Relaxed structures: Fm-3m NaF(100) on Ia-3 In2O3(100)

10 cells of NaF(100) on 1 of In2O3(100), with [021] along [001]; the film is strained by −0.1% and −0.1% in the plane and +0.3% along its normal. The learned potential PET-MAD placed the film on the substrate, for up to three pairs of terminations. DFT then relaxed up to 6 Å on each side of the interface, with the rest of the substrate held and the rest of the film rigid, and the same atoms of each slab alone.

The interface (80 F, 64 In, 80 Na and 96 O atoms), relaxed in r2SCAN+rVV10:
320
Lattice="10.1503 0 0 0 10.1503 0 0 0 53.76" pbc="T T F"
O 9.063 6.175 7.29
In 9.81 7.582 8.499
In 8.007 5.124 8.708
In 4.911 7.549 8.817
O 1.586 8.314 8.942
In 2.464 0.05 9.031
O 6.762 7.004 9.051
O 3.758 1.6 9.395
O 9.254 3.575 9.505
O 6.848 0.972 9.589
O 3.711 6.112 9.596
O 8.887 9.05 9.587
O 6.502 4.15 9.779
O 4.015 9.008 9.897
O 1.096 1.173 10.04
O 9.12 6.37 10.169
In 7.719 2.528 10.616
In 5.231 0.528 10.731
In 2.558 7.486 10.844
In 5.186 5.231 10.929
In 7.685 7.775 10.893
In 2.567 2.405 10.961
In 10.044 4.728 11.041
In 10.078 9.917 11.015
O 3.969 3.799 11.833
O 6.163 8.992 11.812
O 9.011 1.278 11.904
O 1.167 6.225 11.852
O 6.661 6.248 12.149
O 1.588 8.976 12.096
O 3.58 1.018 12.212
O 1.238 3.496 12.204
O 6.303 1.668 12.272
O 8.538 3.937 12.275
O 3.912 6.586 12.297
O 8.939 8.676 12.429
In 7.537 0.091 13.075
In 2.576 5.068 13.083
In 4.767 2.494 13.432
In 9.784 2.545 13.43
In 0.34 7.61 13.412
In 5.429 7.638 13.381
In 7.593 5.089 13.748
In 2.547 10.12 13.737
O 1.201 1.568 14.511
O 6.276 3.507 14.511
O 8.949 6.643 14.511
O 3.874 8.582 14.511
O 8.582 1.111 14.601
O 3.507 3.964 14.601
O 1.568 6.186 14.601
O 6.643 9.04 14.601
O 3.964 1.201 14.968
O 9.04 3.874 14.968
O 6.186 6.276 14.968
O 1.111 8.949 14.968
In 0 0.34 15.937
In 2.538 2.538 15.937
In 7.613 2.538 15.937
In 5.075 4.735 15.937
In 0 5.415 15.937
In 2.538 7.613 15.937
In 7.613 7.613 15.937
In 5.075 9.81 15.937
O 6.186 1.201 16.907
O 1.111 3.874 16.907
O 3.964 6.276 16.907
O 9.04 8.949 16.907
O 1.568 1.111 17.274
O 6.643 3.964 17.274
O 8.582 6.186 17.274
O 3.507 9.04 17.274
O 8.949 1.568 17.364
O 3.874 3.507 17.364
O 1.201 6.643 17.364
O 6.276 8.582 17.364
In 7.613 0 18.135
In 2.538 5.075 18.135
In 0.34 2.538 18.475
In 5.415 2.538 18.475
In 4.735 7.613 18.475
In 9.81 7.613 18.475
In 2.538 0 18.815
In 7.613 5.075 18.815
O 3.874 1.568 19.586
O 8.949 3.507 19.586
O 6.276 6.643 19.586
O 1.201 8.582 19.586
O 6.643 1.111 19.676
O 1.568 3.964 19.676
O 3.507 6.186 19.676
O 8.582 9.04 19.676
O 1.111 1.201 20.043
O 6.186 3.874 20.043
O 9.04 6.276 20.043
O 3.964 8.949 20.043
In 5.075 0.34 21.012
In 2.538 2.538 21.012
In 7.613 2.538 21.012
In 0 4.735 21.012
In 5.075 5.415 21.012
In 2.538 7.613 21.012
In 7.613 7.613 21.012
In 0 9.81 21.012
O 9.04 1.201 21.982
O 3.964 3.874 21.982
O 1.111 6.276 21.982
O 6.186 8.949 21.982
O 3.507 1.111 22.349
O 8.582 3.964 22.349
O 6.643 6.186 22.349
O 1.568 9.04 22.349
O 6.276 1.568 22.439
O 1.201 3.507 22.439
O 3.874 6.643 22.439
O 8.949 8.582 22.439
In 7.616 0.039 23.194
In 2.523 5.075 23.263
In 4.734 2.543 23.533
In 5.383 7.661 23.5
In 9.808 2.566 23.576
In 0.361 7.598 23.563
In 7.644 5.106 23.871
In 2.539 10.12 23.862
O 1.193 1.512 24.584
O 6.274 3.574 24.597
O 3.831 8.545 24.611
O 6.556 9.159 24.699
O 8.543 1.168 24.787
O 3.557 3.94 24.798
O 1.555 6.222 24.762
O 8.948 6.663 24.821
O 3.995 1.189 25.083
O 8.999 3.921 25.138
O 6.232 6.372 25.057
O 1.081 8.946 25.068
In 7.574 7.798 25.943
In 10.12 0.282 26.026
In 5.086 4.894 25.959
In 2.548 2.36 26.067
In 7.526 2.637 26.077
In 4.932 9.721 26.135
In 2.497 7.678 26.168
In 10.07 5.491 26.264
O 1.291 3.928 26.596
O 8.988 8.952 26.997
O 6.056 1.192 27.094
O 3.972 6.196 27.124
O 3.361 9.169 27.337
O 1.266 1.201 27.404
O 6.413 4.019 27.376
O 6.294 8.515 27.44
O 8.652 1.634 27.617
O 1.173 6.721 27.557
In 2.435 5.1 27.933
In 0.12 2.831 28.046
O 3.371 3.199 27.952
In 7.536 10.075 27.986
O 9.4 4.664 28.17
In 5.245 2.633 28.352
Na 4.671 7.922 28.758
Na 2.013 9.761 28.994
Na 7.481 5.058 29.417
F 4.619 1.266 29.862
Na 0.877 7.17 29.876
F 7.416 0.027 30.091
F 0.889 2.389 30.072
F 2.199 4.974 30.083
F 5.285 3.809 30.22
F 6.175 6.886 30.241
F 3.017 7.775 30.207
Na 3.024 2.832 30.327
F 0.057 9.208 30.253
Na 9.374 1.037 30.491
F 8.268 3.004 30.515
Na 10.047 4.353 30.526
Na 4.266 5.904 30.51
Na 8.082 8.054 30.452
F 9.153 6.248 30.598
Na 6.482 1.901 30.796
Na 3.139 8.145 32.452
F 3.163 3.007 32.557
Na 6.19 7.069 32.599
Na 0.167 9.086 32.575
F 2.13 0.046 32.691
Na 4.156 0.916 32.721
F 9.207 1.01 32.696
Na 1.108 2.014 32.735
Na 5.234 4.025 32.738
F 0.149 4.056 32.729
Na 2.128 5.096 32.713
F 4.162 6.007 32.682
F 1.128 7.069 32.696
F 8.206 8.16 32.711
Na 8.249 3.11 32.782
F 7.192 5.052 32.832
Na 9.194 6.126 32.768
F 5.196 9.114 32.752
Na 7.193 10.081 32.846
F 6.188 1.968 32.855
F 4.155 1.004 35.008
Na 9.249 0.987 35.013
F 1.125 2.022 34.998
Na 3.153 3.023 34.998
F 8.239 3.025 35.036
F 5.163 4.034 35.017
Na 0.112 4.059 35.029
F 2.148 5.044 34.995
Na 7.2 5.072 35.043
Na 4.17 6.094 34.984
F 9.25 6.078 35.035
Na 1.136 7.102 34.977
F 6.199 7.091 35.005
F 3.147 8.1 34.986
Na 8.227 8.1 35.012
F 0.1 9.122 34.979
Na 5.162 9.096 35.007
Na 2.132 10.111 34.983
Na 6.194 2.01 35.073
F 7.212 10.133 35.058
Na 4.167 0.998 37.305
F 9.242 0.998 37.305
Na 1.121 2.013 37.305
F 6.197 2.013 37.305
F 3.152 3.028 37.305
Na 8.227 3.028 37.305
F 0.106 4.043 37.305
Na 5.182 4.043 37.305
Na 2.137 5.058 37.305
F 7.212 5.058 37.305
F 4.167 6.073 37.305
Na 9.242 6.073 37.305
F 1.121 7.088 37.305
Na 6.197 7.088 37.305
Na 3.152 8.103 37.305
F 8.227 8.103 37.305
Na 0.106 9.118 37.305
F 5.182 9.118 37.305
F 2.137 10.133 37.305
Na 7.212 10.133 37.305
F 4.167 0.998 39.585
Na 9.242 0.998 39.585
F 1.121 2.013 39.585
Na 6.197 2.013 39.585
Na 3.152 3.028 39.585
F 8.227 3.028 39.585
Na 0.106 4.043 39.585
F 5.182 4.043 39.585
F 2.137 5.058 39.585
Na 7.212 5.058 39.585
Na 4.167 6.073 39.585
F 9.242 6.073 39.585
Na 1.121 7.088 39.585
F 6.197 7.088 39.585
F 3.152 8.103 39.585
Na 8.227 8.103 39.585
F 0.106 9.118 39.585
Na 5.182 9.118 39.585
Na 2.137 10.133 39.585
F 7.212 10.133 39.585
Na 4.167 0.998 41.865
F 9.242 0.998 41.865
Na 1.121 2.013 41.865
F 6.197 2.013 41.865
F 3.152 3.028 41.865
Na 8.227 3.028 41.865
F 0.106 4.043 41.865
Na 5.182 4.043 41.865
Na 2.137 5.058 41.865
F 7.212 5.058 41.865
F 4.167 6.073 41.865
Na 9.242 6.073 41.865
F 1.121 7.088 41.865
Na 6.197 7.088 41.865
Na 3.152 8.103 41.865
F 8.227 8.103 41.865
Na 0.106 9.118 41.865
F 5.182 9.118 41.865
F 2.137 10.133 41.865
Na 7.212 10.133 41.865
F 4.173 0.994 44.154
Na 9.248 0.994 44.16
F 1.128 2.009 44.154
Na 6.203 2.009 44.16
Na 3.158 3.024 44.16
F 8.234 3.024 44.154
Na 0.113 4.04 44.16
F 5.189 4.039 44.154
F 2.143 5.054 44.154
Na 7.218 5.055 44.16
Na 4.173 6.07 44.16
F 9.249 6.069 44.154
Na 1.128 7.085 44.16
F 6.204 7.084 44.154
F 3.158 8.099 44.154
Na 8.233 8.1 44.16
F 0.113 9.114 44.154
Na 5.188 9.115 44.16
Na 2.143 10.13 44.16
F 7.219 10.129 44.154
Na 4.168 0.999 46.436
Na 1.122 2.014 46.436
Na 8.228 3.029 46.436
Na 5.183 4.045 46.436
Na 2.137 5.059 46.436
Na 9.243 6.075 46.436
Na 6.198 7.09 46.436
Na 3.152 8.105 46.436
Na 0.107 9.12 46.436
Na 7.213 10.135 46.436
F 9.243 0.998 46.472
F 6.198 2.013 46.472
F 3.153 3.028 46.472
F 0.108 4.043 46.472
F 7.213 5.058 46.472
F 4.168 6.073 46.472
F 1.123 7.088 46.472
F 8.228 8.103 46.472
F 5.183 9.118 46.472
F 2.138 10.133 46.472

The strained slab of Fm-3m NaF(100) alone (80 F and 80 Na atoms), relaxed in r2SCAN+rVV10:
160
Lattice="10.1503 0 0 0 10.1503 0 0 0 30.24" pbc="T T F"
F 4.164 0.996 7.102
Na 9.239 0.995 7.119
F 1.119 2.011 7.102
Na 6.194 2.011 7.118
Na 3.149 3.026 7.119
F 8.223 3.026 7.102
Na 0.102 4.041 7.119
F 5.178 4.042 7.102
F 2.133 5.056 7.104
Na 7.208 5.056 7.118
Na 4.163 6.072 7.121
F 9.238 6.071 7.103
Na 1.118 7.087 7.122
F 6.193 7.086 7.103
F 3.148 8.102 7.104
Na 8.223 8.101 7.119
F 0.103 9.116 7.103
Na 5.178 9.116 7.119
Na 2.134 10.131 7.119
F 7.209 10.131 7.103
Na 4.164 0.997 9.4
F 9.239 0.997 9.405
Na 1.118 2.012 9.402
F 6.194 2.013 9.405
F 3.149 3.027 9.405
Na 8.223 3.027 9.4
F 0.102 4.042 9.405
Na 5.177 4.042 9.402
Na 2.132 5.056 9.399
F 7.208 5.057 9.405
F 4.163 6.073 9.405
Na 9.237 6.071 9.402
F 1.118 7.087 9.406
Na 6.193 7.088 9.402
Na 3.149 8.104 9.403
F 8.224 8.102 9.405
Na 0.104 9.117 9.402
F 5.179 9.118 9.405
F 2.134 10.133 9.405
Na 7.209 10.133 9.402
F 4.167 0.998 11.696
Na 9.241 0.998 11.697
F 1.121 2.013 11.697
Na 6.195 2.013 11.696
Na 3.151 3.028 11.696
F 8.226 3.028 11.696
Na 0.105 4.043 11.697
F 5.18 4.043 11.697
F 2.135 5.058 11.696
Na 7.21 5.059 11.697
Na 4.164 6.073 11.697
F 9.241 6.073 11.697
Na 1.121 7.087 11.697
F 6.196 7.088 11.696
F 3.151 8.104 11.697
Na 8.227 8.103 11.697
F 0.107 9.118 11.697
Na 5.181 9.118 11.697
Na 2.136 10.133 11.697
F 7.211 10.133 11.696
Na 4.168 0.999 13.987
F 9.243 0.999 13.987
Na 1.123 2.014 13.987
F 6.198 2.014 13.987
F 3.153 3.029 13.987
Na 8.228 3.029 13.987
F 0.107 4.044 13.987
Na 5.183 4.044 13.987
Na 2.138 5.059 13.987
F 7.213 5.059 13.987
F 4.168 6.074 13.987
Na 9.243 6.074 13.987
F 1.123 7.089 13.987
Na 6.198 7.089 13.987
Na 3.153 8.104 13.987
F 8.228 8.104 13.987
Na 0.107 9.119 13.987
F 5.183 9.119 13.987
F 2.138 10.134 13.987
Na 7.213 10.134 13.987
F 4.168 0.999 16.267
Na 9.243 0.999 16.267
F 1.123 2.014 16.267
Na 6.198 2.014 16.267
Na 3.153 3.029 16.267
F 8.228 3.029 16.267
Na 0.107 4.044 16.267
F 5.183 4.044 16.267
F 2.138 5.059 16.267
Na 7.213 5.059 16.267
Na 4.168 6.074 16.267
F 9.243 6.074 16.267
Na 1.123 7.089 16.267
F 6.198 7.089 16.267
F 3.153 8.104 16.267
Na 8.228 8.104 16.267
F 0.107 9.119 16.267
Na 5.183 9.119 16.267
Na 2.138 10.134 16.267
F 7.213 10.134 16.267
Na 4.168 0.999 18.547
F 9.243 0.999 18.547
Na 1.123 2.014 18.547
F 6.198 2.014 18.547
F 3.153 3.029 18.547
Na 8.228 3.029 18.547
F 0.107 4.044 18.547
Na 5.183 4.044 18.547
Na 2.138 5.059 18.547
F 7.213 5.059 18.547
F 4.168 6.074 18.547
Na 9.243 6.074 18.547
F 1.123 7.089 18.547
Na 6.198 7.089 18.547
Na 3.153 8.104 18.547
F 8.228 8.104 18.547
Na 0.107 9.119 18.547
F 5.183 9.119 18.547
F 2.138 10.134 18.547
Na 7.213 10.134 18.547
F 4.175 0.995 20.837
Na 9.249 0.995 20.842
F 1.129 2.01 20.837
Na 6.204 2.01 20.842
Na 3.159 3.025 20.842
F 8.235 3.025 20.837
Na 0.114 4.041 20.842
F 5.19 4.04 20.837
F 2.144 5.055 20.837
Na 7.219 5.056 20.842
Na 4.174 6.071 20.842
F 9.25 6.07 20.837
Na 1.129 7.086 20.842
F 6.205 7.085 20.837
F 3.159 8.1 20.837
Na 8.234 8.101 20.842
F 0.115 9.115 20.837
Na 5.189 9.116 20.842
Na 2.144 10.131 20.842
F 7.22 10.13 20.837
Na 4.169 1 23.118
Na 1.124 2.015 23.118
Na 8.229 3.03 23.118
Na 5.184 4.045 23.118
Na 2.139 5.061 23.118
Na 9.244 6.076 23.118
Na 6.199 7.091 23.118
Na 3.154 8.106 23.118
Na 0.108 9.121 23.118
Na 7.214 10.136 23.118
F 9.245 0.999 23.154
F 6.2 2.014 23.154
F 3.154 3.029 23.154
F 0.109 4.044 23.154
F 7.215 5.059 23.154
F 4.169 6.074 23.154
F 1.124 7.089 23.154
F 8.229 8.104 23.154
F 5.184 9.119 23.154
F 2.139 10.134 23.154

The interface (80 F, 64 In, 80 Na and 96 O atoms), relaxed in r2SCAN+rVV10:
320
Lattice="10.1503 0 0 0 10.1503 0 0 0 53.76" pbc="T T F"
O 6.409 3.886 6.855
O 8.836 6.259 6.854
In 5.575 2.577 8.063
In 7.619 5.078 8.086
In 9.663 7.572 8.064
In 2.544 0 8.616
O 3.721 1.761 8.757
O 1.368 8.387 8.755
O 6.556 1.081 9.122
O 8.963 3.626 9.097
O 6.267 6.527 9.095
O 8.681 9.07 9.118
O 1.162 1.143 9.602
O 3.92 9.009 9.607
O 6.185 3.774 9.705
O 9.039 6.376 9.702
In 7.704 2.471 10.367
In 7.526 7.684 10.365
In 5.189 0.315 10.469
In 2.545 2.448 10.518
In 5.3 5.39 10.547
In 2.536 7.704 10.519
In 10.041 9.839 10.468
In 9.93 4.764 10.55
O 3.901 3.886 11.382
O 1.177 6.267 11.384
O 9.044 1.218 11.468
O 6.186 8.935 11.469
O 1.169 3.529 11.722
O 3.909 6.622 11.722
O 3.561 1.08 11.774
O 1.516 9.072 11.774
O 6.309 1.545 11.926
O 8.54 3.906 11.901
O 6.691 6.246 11.9
O 8.921 8.608 11.925
In 2.538 5.075 12.63
In 7.613 0.001 12.685
In 4.769 2.532 12.988
In 9.796 2.534 13.005
In 0.306 7.62 12.989
In 5.43 7.617 13.004
In 2.538 0 13.348
In 7.613 5.076 13.378
O 1.201 1.568 14.106
O 6.276 3.507 14.106
O 8.949 6.643 14.106
O 3.874 8.582 14.106
O 8.582 1.111 14.196
O 3.507 3.964 14.196
O 1.568 6.186 14.196
O 6.643 9.04 14.196
O 3.964 1.201 14.563
O 9.04 3.874 14.563
O 6.186 6.276 14.563
O 1.111 8.949 14.563
In 0 0.34 15.533
In 2.538 2.538 15.533
In 7.613 2.538 15.533
In 5.075 4.735 15.533
In 0 5.415 15.533
In 2.538 7.613 15.533
In 7.613 7.613 15.533
In 5.075 9.81 15.533
O 6.186 1.201 16.503
O 1.111 3.874 16.503
O 3.964 6.276 16.503
O 9.04 8.949 16.503
O 1.568 1.111 16.87
O 6.643 3.964 16.87
O 8.582 6.186 16.87
O 3.507 9.04 16.87
O 8.949 1.568 16.96
O 3.874 3.507 16.96
O 1.201 6.643 16.96
O 6.276 8.582 16.96
In 7.613 0 17.73
In 2.538 5.075 17.73
In 0.34 2.538 18.071
In 5.415 2.538 18.071
In 4.735 7.613 18.071
In 9.81 7.613 18.071
In 2.538 0 18.411
In 7.613 5.075 18.411
O 3.874 1.568 19.181
O 8.949 3.507 19.181
O 6.276 6.643 19.181
O 1.201 8.582 19.181
O 6.643 1.111 19.271
O 1.568 3.964 19.271
O 3.507 6.186 19.271
O 8.582 9.04 19.271
O 1.111 1.201 19.639
O 6.186 3.874 19.639
O 9.04 6.276 19.639
O 3.964 8.949 19.639
In 5.075 0.34 20.608
In 2.538 2.538 20.608
In 7.613 2.538 20.608
In 0 4.735 20.608
In 5.075 5.415 20.608
In 2.538 7.613 20.608
In 7.613 7.613 20.608
In 0 9.81 20.608
O 9.04 1.201 21.578
O 3.964 3.874 21.578
O 1.111 6.276 21.578
O 6.186 8.949 21.578
O 3.507 1.111 21.945
O 8.582 3.964 21.945
O 6.643 6.186 21.945
O 1.568 9.04 21.945
O 6.276 1.568 22.035
O 1.201 3.507 22.035
O 3.874 6.643 22.035
O 8.949 8.582 22.035
In 7.612 0 22.793
In 2.537 5.075 22.769
In 4.724 2.522 23.139
In 0.35 7.627 23.139
In 9.845 2.529 23.169
In 5.38 7.621 23.169
In 2.537 0 23.474
In 7.612 5.075 23.516
O 1.23 1.542 24.244
O 3.474 3.902 24.233
O 1.599 6.248 24.233
O 3.844 8.608 24.245
O 8.634 1.077 24.34
O 6.59 9.072 24.34
O 6.248 3.506 24.405
O 8.976 6.643 24.404
O 4.004 1.181 24.677
O 1.07 8.969 24.677
O 8.957 3.883 24.757
O 6.267 6.266 24.757
In 7.581 2.385 25.618
In 4.878 4.779 25.559
In 0.195 5.371 25.559
In 7.643 7.764 25.618
In 0.085 0.349 25.734
In 4.988 9.8 25.735
In 2.661 2.435 25.759
In 2.412 7.715 25.759
O 1.156 3.76 26.356
O 3.917 6.39 26.355
O 6.255 1.085 26.619
O 8.968 9.064 26.618
O 3.96 3.583 27.005
O 1.113 6.566 27.006
O 1.545 1.076 27.079
O 3.528 9.073 27.08
O 8.826 1.772 27.258
O 6.396 8.376 27.257
In 7.612 10.149 27.743
In 2.536 5.074 27.793
In 0.444 2.564 28.071
In 4.628 7.584 28.071
O 1.211 4.107 29.061
O 3.866 6.037 29.059
Na 2.537 0.001 29.18
F 7.614 10.145 29.842
F 0.245 1.197 29.854
F 4.833 8.94 29.86
Na 4.503 4.274 30.529
Na 0.576 5.861 30.543
Na 5.391 1.065 30.568
F 3.381 1.835 30.642
F 1.697 8.298 30.646
Na 9.839 9.067 30.56
Na 8.514 2.075 30.775
F 6.508 3.007 30.753
F 8.721 7.126 30.754
Na 6.715 8.057 30.772
Na 7.615 5.066 30.899
Na 1.558 3.109 30.977
F 9.487 3.973 31.038
F 5.742 6.158 31.036
Na 3.521 7.026 30.978
F 2.542 5.066 31.246
F 5.615 0.933 32.907
F 9.613 9.198 32.907
Na 3.542 1.993 32.987
Na 1.536 8.138 32.987
F 8.626 1.938 33.061
Na 6.567 3.042 33.061
Na 8.66 7.09 33.061
F 6.602 8.193 33.06
Na 0.557 0.976 33.208
F 1.493 2.974 33.215
F 4.57 4.007 33.188
Na 9.652 4.074 33.198
F 7.614 5.066 33.194
F 0.507 6.123 33.185
Na 5.574 6.056 33.196
F 3.584 7.157 33.216
Na 4.521 9.154 33.206
F 2.539 10.141 33.243
Na 7.614 10.14 33.237
Na 2.539 5.065 33.317
Na 5.574 1.018 35.43
F 3.569 2.006 35.432
Na 8.632 2.03 35.44
F 6.611 3.01 35.411
Na 4.575 4.032 35.445
Na 7.614 5.065 35.446
Na 0.502 6.098 35.444
F 8.617 7.12 35.41
F 1.509 8.124 35.432
Na 6.596 8.1 35.439
Na 9.654 9.111 35.43
F 7.614 10.14 35.441
F 0.481 0.989 35.457
Na 1.539 3.016 35.468
F 9.647 4.044 35.464
F 2.538 5.065 35.513
F 5.581 6.086 35.464
Na 3.538 7.114 35.468
F 4.597 9.141 35.457
Na 2.539 10.14 35.463
Na 0.509 1.005 37.741
F 5.584 1.005 37.741
Na 3.554 2.02 37.741
F 8.629 2.02 37.741
F 1.524 3.035 37.741
Na 6.599 3.035 37.741
F 4.569 4.05 37.741
Na 9.644 4.05 37.741
Na 2.539 5.065 37.741
F 7.614 5.065 37.741
F 0.509 6.08 37.741
Na 5.584 6.08 37.741
F 3.554 7.095 37.741
Na 8.629 7.095 37.741
Na 1.524 8.11 37.741
F 6.599 8.11 37.741
Na 4.569 9.125 37.741
F 9.644 9.125 37.741
F 2.539 10.14 37.741
Na 7.614 10.14 37.741
F 0.509 1.005 40.02
Na 5.584 1.005 40.02
F 3.554 2.02 40.02
Na 8.629 2.02 40.02
Na 1.524 3.035 40.02
F 6.599 3.035 40.02
Na 4.569 4.05 40.02
F 9.644 4.05 40.02
F 2.539 5.065 40.02
Na 7.614 5.065 40.02
Na 0.509 6.08 40.02
F 5.584 6.08 40.02
Na 3.554 7.095 40.02
F 8.629 7.095 40.02
F 1.524 8.11 40.02
Na 6.599 8.11 40.02
F 4.569 9.125 40.02
Na 9.644 9.125 40.02
Na 2.539 10.14 40.02
F 7.614 10.14 40.02
Na 0.509 1.005 42.3
F 5.584 1.005 42.3
Na 3.554 2.02 42.3
F 8.629 2.02 42.3
F 1.524 3.035 42.3
Na 6.599 3.035 42.3
F 4.569 4.05 42.3
Na 9.644 4.05 42.3
Na 2.539 5.065 42.3
F 7.614 5.065 42.3
F 0.509 6.08 42.3
Na 5.584 6.08 42.3
F 3.554 7.095 42.3
Na 8.629 7.095 42.3
Na 1.524 8.11 42.3
F 6.599 8.11 42.3
Na 4.569 9.125 42.3
F 9.644 9.125 42.3
F 2.539 10.14 42.3
Na 7.614 10.14 42.3
F 0.516 1.009 44.59
Na 5.59 1.008 44.596
F 3.561 2.024 44.59
Na 8.635 2.023 44.596
Na 1.53 3.038 44.596
F 6.606 3.039 44.59
Na 4.575 4.053 44.596
F 9.651 4.054 44.59
F 2.546 5.069 44.59
Na 7.62 5.068 44.596
Na 0.515 6.083 44.596
F 5.591 6.084 44.59
Na 3.56 7.098 44.596
F 8.636 7.099 44.59
F 1.531 8.114 44.59
Na 6.605 8.113 44.596
F 4.576 9.129 44.59
Na 9.65 9.128 44.596
Na 2.545 10.143 44.596
F 7.621 10.144 44.59
Na 0.51 1.003 46.871
F 5.586 1.005 46.907
Na 3.555 2.018 46.871
F 8.631 2.02 46.907
F 1.526 3.035 46.907
Na 6.6 3.033 46.871
F 4.571 4.05 46.907
Na 9.645 4.048 46.871
Na 2.54 5.063 46.871
F 7.616 5.065 46.907
F 0.51 6.08 46.907
Na 5.585 6.078 46.871
F 3.556 7.095 46.907
Na 8.63 7.093 46.871
Na 1.525 8.108 46.871
F 6.601 8.11 46.907
Na 4.57 9.123 46.871
F 9.646 9.125 46.907
F 2.541 10.14 46.907
Na 7.615 10.139 46.871
